Relaxed structures: Cmcm KCuO2(110) on R-3 Ba2BiSbO6(0001)

2 cells of KCuO2(110) on 2 of Ba2BiSbO6(0001), with [1-10] along [2-1-10]; the film is strained by −1.9% and −2.8% in the plane and +3.6% along its normal. The learned potential PET-MAD placed the film on the substrate, for up to three pairs of terminations. DFT then relaxed up to 6 Å on each side of the interface, with the rest of the substrate held and the rest of the film rigid, and the same atoms of each slab alone.

The interface (16 Ba, 8 Bi, 24 Cu, 24 K, 96 O and 8 Sb atoms), relaxed in r2SCAN+rVV10:
176
Lattice="-3.033 5.2533 0 -9.0989 -5.2533 0 0 0 57.6" pbc="T T F"
Bi -6.004 3.459 6.801
O -4.799 2.128 7.848
O -4.634 -2.328 7.917
O -2.547 -0.086 7.881
Ba -11.791 0.138 7.873
O -1.917 2.811 7.892
O -7.524 -2.722 8.039
Ba -6.412 -0.223 7.978
O -8.938 0.157 7.966
Sb -6.058 -3.494 9.037
Sb -3.047 1.725 8.982
Ba -9.156 -1.793 10.032
O -4.293 0.616 10.036
O -1.51 1.133 10.133
O -7.527 1.167 10.142
O -6.202 -1.897 10.249
O -10.37 0.749 10.233
O -3.391 3.281 10.206
Ba -6.063 3.501 10.368
Bi -12.127 -0.004 11.492
Bi -6.08 -0.02 11.518
Ba -6.066 -3.502 12.709
Ba -3.033 1.751 12.709
O -8.811 -3.36 12.795
O -10.637 -1.196 12.795
O -4.571 -1.196 12.795
O -7.849 -0.697 12.795
O -1.783 -0.697 12.795
O -5.778 1.893 12.795
Sb -9.099 -1.751 13.943
Sb -3.033 -1.751 13.943
O -10.349 -2.805 15.092
O -7.561 -2.307 15.092
O -9.387 -0.142 15.092
O -3.321 -0.142 15.092
O -7.316 2.448 15.092
O -4.528 2.947 15.092
Ba -6.066 0 15.177
Ba 0 0 15.177
Bi -6.066 -3.502 16.388
Bi -3.033 1.751 16.388
Ba -9.099 -1.751 17.599
Ba -3.033 -1.751 17.599
O -7.849 -4.199 17.684
O -5.778 -1.609 17.684
O -7.604 0.556 17.684
O -1.538 0.556 17.684
O -4.816 1.054 17.684
O -2.745 3.644 17.684
Sb -6.066 0 18.833
Sb 0 0 18.833
O -9.387 -3.644 19.981
O -7.316 -1.054 19.981
O -10.594 -0.555 19.981
O -4.528 -0.555 19.981
O -6.354 1.609 19.981
O -4.283 4.199 19.981
Ba -6.066 -3.502 20.066
Ba -3.033 1.751 20.066
Bi -3.021 -1.725 21.228
Bi -9.125 -1.756 21.304
Ba -6.086 0.006 22.405
O -2.878 0.166 22.478
O -1.759 2.784 22.548
O -4.857 -2.43 22.627
O -8.85 0.169 22.61
O -4.576 2.377 22.587
O -7.652 -2.88 22.747
Ba -12.102 0.007 22.682
Sb -3.034 1.757 23.723
Sb -6.066 -3.5 23.794
Ba -2.835 -1.593 24.699
O -4.448 0.577 24.703
O -1.554 0.967 24.695
O -3.253 3.329 24.836
O -7.387 1.332 24.864
Ba -9.314 -1.968 25.015
O -6.318 -1.722 24.956
O -10.205 0.773 25.045
Bi -6.022 0.071 25.963
K -0.333 -0.086 26.745
K -8.79 1.91 27.226
O -9.835 -2.931 27.624
O -7.573 -1.87 28.144
O -2.891 0.677 28.103
O -5.173 -0.752 28.345
Cu -2.396 2.408 28.347
Cu -9.285 -1.444 28.469
Cu -4.573 0.949 28.711
O -11.029 -1.133 28.784
Cu -6.894 -0.364 28.842
O -4.017 2.608 29.072
O -8.619 0.051 29.25
O -6.26 1.246 29.303
K -7.905 -3.986 29.845
K -3.121 -1.456 29.865
K -3.055 3.594 31.395
K -7.659 1.006 31.557
O -9.054 -4.407 32.245
O -6.825 -3.114 32.247
O -4.5 -1.78 32.271
O -2.258 -0.497 32.272
Cu -8.517 -2.752 32.733
Cu -6.215 -1.49 32.734
Cu -3.968 -0.125 32.733
Cu -1.665 1.137 32.734
O -10.227 -2.454 33.211
O -7.914 -1.118 33.215
O -5.678 0.173 33.211
O -3.365 1.509 33.215
K -10.127 0.028 34.015
K -5.578 2.654 34.015
K -6.906 -0.29 35.628
K -2.356 2.337 35.628
O -11.355 -0.431 36.427
O -9.115 0.857 36.434
O -6.806 2.196 36.427
O -4.565 3.484 36.434
Cu -7.783 -4.024 36.911
Cu -5.48 -2.761 36.912
Cu -3.233 -1.397 36.911
Cu -0.931 -0.135 36.912
O -9.493 -3.725 37.388
O -7.18 -2.389 37.393
O -4.944 -1.099 37.388
O -2.631 0.237 37.393
K -9.393 -1.244 38.193
K -4.843 1.383 38.193
K -6.172 -1.561 39.805
K -1.622 1.065 39.805
O -10.621 -1.703 40.605
O -8.38 -0.414 40.612
O -6.071 0.924 40.605
O -3.831 2.212 40.612
Cu -10.082 -0.042 41.089
Cu -7.779 1.22 41.09
Cu -5.532 2.585 41.089
Cu -3.23 3.847 41.09
O -8.759 -4.997 41.566
O -6.446 -3.661 41.57
O -4.21 -2.37 41.566
O -1.897 -1.034 41.57
K -8.659 -2.516 42.37
K -4.109 0.111 42.37
K -5.437 -2.833 43.983
K -0.888 -0.206 43.983
O -9.887 -2.974 44.782
O -7.646 -1.686 44.789
O -5.337 -0.348 44.782
O -3.097 0.941 44.789
Cu -9.348 -1.313 45.266
Cu -7.045 -0.051 45.268
Cu -4.798 1.313 45.266
Cu -2.495 2.575 45.268
O -11.058 -1.015 45.744
O -8.745 0.321 45.748
O -6.508 1.611 45.744
O -4.195 2.947 45.748
K -7.915 -3.794 46.622
K -3.365 -1.168 46.622
K -7.65 1 48.167
K -3.1 3.626 48.167
O -9.025 -4.465 49.193
O -6.771 -3.169 49.209
O -4.476 -1.838 49.193
O -2.221 -0.542 49.209
Cu -8.5 -2.771 49.538
Cu -3.95 -0.145 49.538
Cu -6.207 -1.491 49.559
Cu -1.657 1.136 49.559
O -10.235 -2.424 49.843
O -5.686 0.203 49.843
O -7.933 -1.096 49.856
O -3.383 1.53 49.856
K -10.072 -0.06 50.765
K -5.523 2.566 50.765

The strained slab of Cmcm KCuO2(110) alone (24 Cu, 24 K and 48 O atoms), relaxed in r2SCAN+rVV10:
96
Lattice="-3.033 5.2533 0 -9.0989 -5.2533 0 0 0 38.4" pbc="T T F"
K -5.447 -2.857 7.471
K -0.901 -0.23 7.462
O -9.823 -3.111 8.331
O -5.272 -0.487 8.343
O -7.57 -1.821 8.37
O -3.021 0.806 8.367
Cu -9.297 -1.425 8.67
Cu -7.001 -0.149 8.691
Cu -4.747 1.201 8.674
Cu -2.453 2.48 8.682
O -11.036 -1.076 9.014
O -6.485 1.548 9.027
O -4.176 2.875 9.046
O -8.726 0.246 9.052
K -7.869 -3.923 10.027
K -3.315 -1.296 10.029
K -7.615 0.895 11.589
K -3.064 3.521 11.586
O -9.016 -4.516 12.463
O -6.778 -3.226 12.466
O -4.467 -1.889 12.463
O -2.229 -0.6 12.466
Cu -8.481 -2.859 12.938
Cu -6.178 -1.597 12.94
Cu -3.931 -0.233 12.938
Cu -1.629 1.029 12.94
O -10.191 -2.561 13.416
O -7.878 -1.225 13.42
O -5.641 0.066 13.416
O -3.328 1.401 13.42
K -10.091 -0.08 14.22
K -5.541 2.547 14.22
K -6.869 -0.397 15.833
K -2.32 2.229 15.833
O -11.319 -0.539 16.632
O -9.078 0.75 16.639
O -6.769 2.088 16.632
O -4.529 3.376 16.639
Cu -7.746 -4.131 17.116
Cu -5.444 -2.869 17.117
Cu -3.197 -1.504 17.116
Cu -0.894 -0.242 17.117
O -9.457 -3.833 17.593
O -7.144 -2.497 17.598
O -4.907 -1.206 17.593
O -2.594 0.13 17.598
K -9.357 -1.352 18.398
K -4.807 1.275 18.398
K -6.135 -1.669 20.011
K -1.586 0.958 20.011
O -10.584 -1.81 20.81
O -8.344 -0.522 20.817
O -6.035 0.817 20.81
O -3.795 2.105 20.817
Cu -10.045 -0.149 21.294
Cu -7.743 1.113 21.295
Cu -5.496 2.477 21.294
Cu -3.193 3.739 21.295
O -11.755 0.149 21.771
O -9.442 1.485 21.775
O -7.206 2.776 21.771
O -4.893 4.111 21.775
K -8.622 -2.623 22.576
K -4.073 0.003 22.576
K -5.401 -2.941 24.188
K -0.852 -0.314 24.188
O -9.85 -3.082 24.988
O -7.61 -1.794 24.994
O -5.301 -0.455 24.988
O -3.06 0.833 24.994
Cu -9.311 -1.421 25.472
Cu -7.008 -0.159 25.473
Cu -4.761 1.206 25.472
Cu -2.459 2.468 25.473
O -11.021 -1.123 25.949
O -6.472 1.504 25.949
O -8.708 0.213 25.953
O -4.159 2.84 25.953
K -7.878 -3.902 26.827
K -3.329 -1.275 26.827
K -7.613 0.892 28.372
K -3.064 3.519 28.372
O -8.989 -4.572 29.398
O -6.734 -3.276 29.414
O -4.439 -1.946 29.398
O -2.185 -0.65 29.414
Cu -8.463 -2.879 29.743
Cu -3.914 -0.252 29.743
Cu -6.17 -1.599 29.764
Cu -1.621 1.028 29.764
O -10.199 -2.531 30.049
O -5.649 0.095 30.049
O -7.896 -1.204 30.061
O -3.347 1.423 30.061
K -10.036 -0.168 30.971
K -5.486 2.459 30.971
